Relaxed structures: P-3m1 BaMg2Sb2(10-11) on Cmce BaSiN2(010)

2 cells of BaMg2Sb2(10-11) on 2 of BaSiN2(010), with [1-210] along [10-1]; the film is strained by +0.8% and −3.6% in the plane and +0.8% along its normal. The learned potential PET-MAD placed the film on the substrate, for up to three pairs of terminations. DFT then relaxed up to 6 Å on each side of the interface, with the rest of the substrate held and the rest of the film rigid, and the same atoms of each slab alone.

The strained slab of P-3m1 BaMg2Sb2(10-11) alone (12 Ba, 24 Mg and 24 Sb atoms), relaxed in r2SCAN+rVV10:
60
Lattice="5.5994 7.5741 0 -5.5994 7.5741 0 0 0 33.6" pbc="T T F"
Mg 0.084 3.686 6.851
Mg 2.884 7.473 6.851
Sb 0.372 6.441 7.212
Sb 3.172 10.228 7.212
Ba -2.997 6.151 7.493
Ba -0.198 9.938 7.493
Sb -3.529 9.604 7.749
Sb -0.729 13.391 7.749
Mg -0.401 0.983 8.665
Mg 2.399 4.77 8.665
Mg 0.042 6.745 10.098
Mg 2.841 10.532 10.098
Sb -2.47 5.719 10.944
Sb 0.329 9.506 10.944
Ba -3.057 9.203 11.23
Ba -0.257 12.99 11.23
Sb -0.845 1.316 11.479
Sb 1.954 5.103 11.479
Mg -0.55 4.081 12.328
Mg 2.25 7.868 12.328
Mg -2.82 5.995 13.838
Mg -0.02 9.783 13.838
Sb -2.523 8.757 14.684
Sb 0.277 12.544 14.684
Ba -0.302 0.884 14.939
Ba 2.498 4.671 14.939
Sb -0.879 4.373 15.195
Sb 1.92 8.161 15.195
Mg -0.584 7.138 16.044
Mg 2.216 10.925 16.044
Mg -2.854 9.053 17.555
Mg -0.054 12.84 17.555
Sb 0.243 0.453 18.401
Sb 3.043 4.24 18.401
Ba -0.336 3.941 18.655
Ba 2.464 7.728 18.655
Sb -0.913 7.431 18.911
Sb 1.887 11.218 18.911
Mg -3.418 6.409 19.761
Mg -0.618 10.196 19.761
Mg -0.088 0.749 21.271
Mg 2.712 4.536 21.271
Sb 0.209 3.51 22.117
Sb 3.009 7.297 22.117
Ba -0.37 6.998 22.371
Ba 2.43 10.786 22.371
Sb -3.758 6.69 22.655
Sb -0.959 10.477 22.655
Mg -3.475 9.459 23.487
Mg -0.675 13.246 23.487
Mg -0.224 3.85 24.927
Mg 2.575 7.637 24.927
Sb 0.109 6.592 25.839
Sb 2.908 10.379 25.839
Ba -3.224 6.256 26.121
Ba -0.425 10.043 26.121
Sb -3.808 9.768 26.363
Sb -1.008 13.555 26.363
Mg -0.719 1.16 26.763
Mg 2.081 4.947 26.763
